Relaxed structures: C2/m Ni3Sn4(001) on Fddd Sc2Te3(001)

4 cells of Ni3Sn4(001) on 2 of Sc2Te3(001), with [010] along [100]; the film is strained by +2.2% and −3.7% in the plane and +0.6% along its normal. The learned potential PET-MAD placed the film on the substrate, for up to three pairs of terminations. DFT then relaxed up to 6 Å on each side of the interface, with the rest of the substrate held and the rest of the film rigid, and the same atoms of each slab alone.

The interface (36 Ni, 32 Sc, 48 Sn and 48 Te atoms), relaxed in r2SCAN+rVV10:
164
Lattice="-4.7678 6.7459 0 -9.5447 -6.7459 0 0 0 51.2" pbc="T T F"
Te -9.681 -1.777 6.556
Te -2.524 -1.777 6.556
Te -11.783 1.778 6.561
Te -4.627 1.778 6.561
Sc -11.927 -3.367 7.106
Sc -4.771 -3.367 7.106
Sc -8.351 -3.371 8.604
Sc -10.735 0.004 8.604
Sc -3.579 0.004 8.604
Sc -5.963 3.374 8.604
Te -13.184 -1.579 8.812
Te -6.028 -1.579 8.812
Te -8.289 1.582 8.811
Te -1.132 1.582 8.811
Te -7.147 -5.038 10.727
Te -9.549 -1.707 10.728
Te -4.759 1.708 10.727
Te -7.16 5.039 10.728
Sc -11.928 -3.37 10.798
Sc -4.771 -3.37 10.798
Sc -8.351 -3.373 12.834
Te -5.963 -1.687 12.806
Te -8.349 1.687 12.806
Te -1.193 1.687 12.806
Sc -5.962 3.373 12.834
Te -3.575 5.059 12.806
Sc -4.772 -3.373 14.853
Te -9.56 -1.661 14.863
Te -2.404 -1.661 14.863
Sc -7.156 0 14.872
Sc 0 0 14.872
Te -11.909 1.661 14.863
Te -4.752 1.661 14.863
Sc -2.384 3.373 14.853
Sc -8.351 -3.373 16.892
Te -5.965 -1.685 16.92
Te -8.348 1.685 16.92
Te -1.192 1.685 16.92
Sc -5.962 3.373 16.892
Te -3.576 5.061 16.92
Te -7.159 -5.058 18.987
Te -9.542 -1.688 18.987
Sc -7.156 0 19.015
Sc 0 0 19.015
Te -4.771 1.688 18.987
Te -7.154 5.058 18.987
Sc -8.351 -3.373 21.034
Te -5.947 -1.711 21.044
Te -8.366 1.711 21.044
Te -1.21 1.712 21.044
Sc -5.962 3.373 21.034
Te -3.558 5.034 21.044
Sc -10.734 0 21.053
Sc -3.578 0 21.053
Te -9.543 -1.686 23.101
Te -2.387 -1.686 23.101
Sc -7.156 0 23.073
Sc 0 0 23.073
Te -11.925 1.686 23.101
Te -4.769 1.686 23.101
Te -5.878 -1.755 25.115
Te -1.274 1.802 25.108
Te -13.152 -1.604 25.164
Sc -10.724 0.01 25.191
Sc -3.564 0.008 25.196
Te -8.268 1.589 25.179
Sc -9.579 -6.531 27.136
Te -7.213 -4.833 27.054
Te -6.973 4.925 27.061
Sc -7.049 -0.164 27.191
Sc -9.371 3.295 27.151
Sc -2.483 3.503 27.201
Te -9.648 -1.595 27.365
Te -4.708 1.565 27.369
Te -5.772 -1.926 29.224
Te -13.28 -1.423 29.209
Sc -3.315 -0.327 29.176
Sc -10.955 0.359 29.176
Te -8.213 1.476 29.228
Te -1.347 1.884 29.237
Sn -7.917 -4.517 31.306
Sn -6.893 4.16 31.307
Ni -10.39 -3.819 31.52
Ni -4.631 -1.784 31.474
Sn -10.25 -1.219 31.473
Ni -12.765 -0.404 31.468
Sn -4.565 0.86 31.477
Ni -7.062 1.597 31.516
Sn -7.061 -0.995 32.112
Sn -0.892 0.386 32.108
Sn -9.471 2.398 32.104
Sn -3.29 3.793 32.107
Ni -8.777 -2.582 33.02
Ni -2.959 -0.696 33.005
Ni -11.182 0.813 33.003
Ni -5.358 2.705 33.019
Sn -4.807 -2.039 34.034
Sn -13.062 -0.483 34.032
Sn -10.689 -3.867 34.052
Sn -7.207 1.332 34.051
Sn -7.312 -3.98 34.554
Sn -9.701 -0.597 34.568
Sn -3.794 1.171 34.569
Sn -6.185 4.552 34.554
Ni -7.212 -1.302 34.776
Ni -1.237 0.368 34.776
Ni -9.604 2.078 34.775
Ni -3.625 3.751 34.775
Ni -5.72 -2.787 36.398
Ni -8.104 0.586 36.398
Ni -2.139 2.273 36.398
Ni -4.523 5.646 36.398
Sn -9.134 -5.197 36.527
Sn -11.518 -1.824 36.527
Sn -5.553 -0.137 36.527
Sn -7.937 3.236 36.527
Sn -8.118 -1.946 37.129
Sn -2.154 -0.26 37.129
Sn -10.502 1.427 37.129
Sn -4.538 3.113 37.129
Ni -9.978 -3.246 38.091
Ni -4.014 -1.56 38.091
Ni -12.362 0.127 38.091
Ni -6.398 1.813 38.091
Sn -5.871 -2.856 39.057
Sn -8.255 0.517 39.057
Sn -2.291 2.203 39.057
Sn -4.675 5.576 39.057
Sn -8.435 -4.663 39.651
Sn -10.819 -1.29 39.651
Sn -4.854 0.396 39.651
Sn -7.238 3.769 39.651
Ni -8.272 -2.016 39.787
Ni -2.308 -0.33 39.787
Ni -10.656 1.356 39.787
Ni -4.692 3.043 39.787
Ni -6.793 -3.506 41.43
Ni -9.177 -0.133 41.43
Ni -3.213 1.553 41.43
Ni -5.597 4.926 41.43
Sn -6.646 -0.872 41.605
Sn -0.681 0.814 41.605
Sn -9.029 2.501 41.605
Sn -3.065 4.187 41.605
Sn -9.211 -2.686 42.112
Sn -3.246 -1 42.112
Sn -11.595 0.687 42.112
Sn -5.63 2.373 42.112
Ni -11.113 -4.03 43.125
Ni -5.149 -2.343 43.125
Ni -13.497 -0.657 43.125
Ni -7.533 1.03 43.125
Sn -6.992 -3.647 44.218
Sn -9.376 -0.274 44.218
Sn -3.412 1.413 44.218
Sn -5.795 4.786 44.218
Ni -9.431 -2.841 44.57
Ni -3.466 -1.155 44.57
Ni -11.815 0.532 44.57
Ni -5.85 2.218 44.57
Sn -9.535 -5.443 44.68
Sn -11.919 -2.07 44.68
Sn -5.955 -0.383 44.68
Sn -8.338 2.99 44.68

The strained slab of C2/m Ni3Sn4(001) alone (36 Ni and 48 Sn atoms), relaxed in r2SCAN+rVV10:
84
Lattice="-4.7678 6.7459 0 -9.5447 -6.7459 0 0 0 26.88" pbc="T T F"
Sn -7.96 -4.366 6.845
Sn -10.344 -0.993 6.845
Sn -4.38 0.694 6.845
Sn -6.764 4.067 6.845
Ni -10.453 -3.599 6.983
Ni -4.489 -1.913 6.983
Ni -12.837 -0.226 6.983
Ni -6.873 1.46 6.983
Sn -6.939 -1.116 7.317
Sn -0.975 0.57 7.317
Sn -9.323 2.257 7.317
Sn -3.359 3.943 7.317
Ni -8.8 -2.43 8.41
Ni -2.836 -0.743 8.41
Ni -11.184 0.943 8.41
Ni -5.22 2.629 8.41
Sn -10.695 -3.77 9.425
Sn -4.731 -2.083 9.425
Sn -13.079 -0.397 9.425
Sn -7.115 1.289 9.425
Sn -7.297 -3.897 9.915
Sn -9.681 -0.524 9.915
Sn -3.717 1.163 9.915
Sn -6.101 4.535 9.915
Ni -7.154 -1.268 10.074
Ni -1.19 0.419 10.074
Ni -9.538 2.105 10.074
Ni -3.573 3.792 10.074
Ni -5.668 -2.752 11.746
Ni -8.052 0.621 11.746
Ni -2.088 2.308 11.746
Ni -4.471 5.681 11.746
Sn -9.082 -5.162 11.875
Sn -11.466 -1.789 11.875
Sn -5.502 -0.102 11.875
Sn -7.885 3.271 11.875
Sn -8.067 -1.911 12.477
Sn -2.102 -0.225 12.477
Sn -10.451 1.461 12.477
Sn -4.486 3.148 12.477
Ni -9.926 -3.211 13.439
Ni -3.962 -1.525 13.439
Ni -12.31 0.162 13.439
Ni -6.346 1.848 13.439
Sn -5.819 -2.821 14.405
Sn -8.203 0.551 14.405
Sn -2.239 2.238 14.405
Sn -4.623 5.611 14.405
Sn -8.383 -4.628 14.999
Sn -10.767 -1.255 14.999
Sn -4.803 0.431 14.999
Sn -7.186 3.804 14.999
Ni -8.22 -1.982 15.135
Ni -2.256 -0.295 15.135
Ni -10.604 1.391 15.135
Ni -4.64 3.078 15.135
Ni -6.741 -3.471 16.777
Ni -9.125 -0.098 16.777
Ni -3.161 1.588 16.777
Ni -5.545 4.961 16.777
Sn -6.594 -0.837 16.953
Sn -0.629 0.849 16.953
Sn -8.978 2.535 16.953
Sn -3.013 4.222 16.953
Sn -9.159 -2.651 17.459
Sn -3.195 -0.965 17.459
Sn -11.543 0.722 17.459
Sn -5.578 2.408 17.459
Ni -11.062 -3.995 18.473
Ni -5.097 -2.308 18.473
Ni -13.445 -0.622 18.473
Ni -7.481 1.065 18.473
Sn -6.94 -3.612 19.566
Sn -9.324 -0.239 19.566
Sn -3.36 1.448 19.566
Sn -5.744 4.821 19.566
Ni -9.379 -2.806 19.918
Ni -3.414 -1.12 19.918
Ni -11.763 0.566 19.918
Ni -5.798 2.253 19.918
Sn -9.483 -5.408 20.027
Sn -11.867 -2.035 20.027
Sn -5.903 -0.348 20.027
Sn -8.287 3.025 20.027
